Relaxed surfaces of LiTeAsO6 (P312)

Miller indices refer to the conventional cell with roughly a = 5.0 Å, c = 4.6 Å. A slab's termination, or an adsorbate's site, needn't be the most stable one. Unless it was free, the lattice is the bulk crystal's, which may come from another functional.

A (0001) slab (6 As, 6 Li, 36 O and 6 Te atoms), relaxed in r2SCAN+rVV10:
54
Lattice="4.9436 0 0 0 8.5625 0 0 0 28.2145" pbc="T T F"
Li 0.004 8.561 7.774
O 1.829 0.043 8.393
O 3.975 1.543 8.394
O 1.588 2.614 8.378
O 4.329 4.353 8.399
O 1.487 5.881 8.396
O 4.072 6.97 8.409
Te 0.006 2.872 9.43
As 0.012 5.696 9.444
As 2.456 1.439 9.452
Te 2.463 7.118 9.469
O 3.129 0.062 10.479
O 0.935 1.531 10.49
O 3.324 2.692 10.47
O 0.684 4.335 10.5
O 3.433 5.811 10.49
O 0.844 6.977 10.509
Li 0.015 0.011 11.8
Li 2.456 4.268 11.764
O 1.811 0.057 13.065
O 3.988 1.541 13.063
O 1.617 2.684 13.064
O 4.283 4.34 13.067
O 1.518 5.821 13.069
O 4.087 6.967 13.068
As 2.472 1.428 14.107
Te 0 2.855 14.105
As 0 5.709 14.107
Te 2.472 7.136 14.11
O 3.132 0.059 15.148
O 0.954 1.54 15.145
O 3.328 2.686 15.146
O 0.661 4.338 15.149
O 3.428 5.822 15.151
O 0.855 6.965 15.151
Li 2.457 4.292 16.415
Li 0.015 8.549 16.45
O 1.787 0.053 17.715
O 3.982 1.53 17.724
O 1.628 2.696 17.705
O 4.286 4.343 17.736
O 1.537 5.813 17.724
O 4.091 6.973 17.745
Te 0.009 2.837 18.746
As 2.46 1.415 18.77
As 0.016 5.72 18.763
Te 2.466 7.153 18.785
O 3.086 0.072 19.816
O 0.985 1.6 19.819
O 3.344 2.689 19.805
O 0.642 4.324 19.822
O 3.44 5.824 19.821
O 0.884 6.895 19.836
Li 2.468 4.28 20.44

A (0001) slab (10 As, 10 Li, 60 O and 10 Te atoms), relaxed in r2SCAN+rVV10 with the first 32 atoms held:
90
Lattice="4.9436 0 0 0 8.5625 0 0 0 37.5175" pbc="T T F"
O 3.133 0.057 15.148
O 0.955 1.539 15.148
O 3.327 2.685 15.148
O 0.661 4.339 15.148
O 3.427 5.82 15.148
O 0.856 6.966 15.148
Li 0 0 16.433
Li 2.472 4.281 16.433
O 1.81 0.057 17.718
O 3.989 1.539 17.718
O 1.616 2.685 17.718
O 4.282 4.339 17.718
O 1.517 5.82 17.718
O 4.088 6.966 17.718
As 2.472 1.427 18.759
Te 0 2.854 18.759
As 0 5.708 18.759
Te 2.472 7.135 18.759
O 3.133 0.057 19.8
O 0.955 1.539 19.8
O 3.327 2.685 19.8
O 0.661 4.339 19.8
O 3.427 5.82 19.8
O 0.856 6.966 19.8
Li 0 0 21.084
Li 2.472 4.281 21.084
O 1.81 0.057 22.369
O 3.989 1.539 22.369
O 1.616 2.685 22.369
O 4.282 4.339 22.369
O 1.517 5.82 22.369
O 4.088 6.966 22.369
Li 0.004 8.561 7.775
O 1.829 0.043 8.394
O 3.975 1.543 8.395
O 1.588 2.613 8.379
O 4.329 4.353 8.399
O 1.487 5.881 8.396
O 4.071 6.97 8.41
Te 0.006 2.872 9.431
As 0.012 5.696 9.445
As 2.456 1.439 9.453
Te 2.462 7.118 9.47
O 3.129 0.061 10.48
O 0.935 1.531 10.491
O 3.324 2.692 10.47
O 0.684 4.335 10.5
O 3.433 5.81 10.491
O 0.843 6.977 10.51
Li 0.014 0.011 11.8
Li 2.457 4.268 11.765
O 1.811 0.057 13.066
O 3.988 1.541 13.065
O 1.616 2.684 13.065
O 4.283 4.339 13.066
O 1.517 5.821 13.067
O 4.087 6.967 13.067
As 2.472 1.428 14.108
Te 0 2.855 14.106
As 0 5.708 14.106
Te 2.472 7.135 14.108
As 2.472 1.427 23.411
Te 0 2.853 23.409
As 0 5.709 23.41
Te 2.472 7.137 23.411
O 3.133 0.058 24.452
O 0.955 1.539 24.451
O 3.328 2.685 24.451
O 0.661 4.338 24.452
O 3.427 5.822 24.452
O 0.856 6.965 24.452
Li 2.458 4.292 25.718
Li 0.015 8.549 25.752
O 1.788 0.054 27.017
O 3.983 1.529 27.027
O 1.629 2.696 27.007
O 4.286 4.343 27.038
O 1.537 5.812 27.026
O 4.091 6.973 27.047
Te 0.01 2.836 28.048
As 2.46 1.414 28.073
As 0.016 5.72 28.065
Te 2.466 7.153 28.087
O 3.086 0.072 29.118
O 0.985 1.6 29.122
O 3.344 2.689 29.107
O 0.643 4.324 29.123
O 3.44 5.824 29.122
O 0.884 6.895 29.138
Li 2.468 4.28 29.742
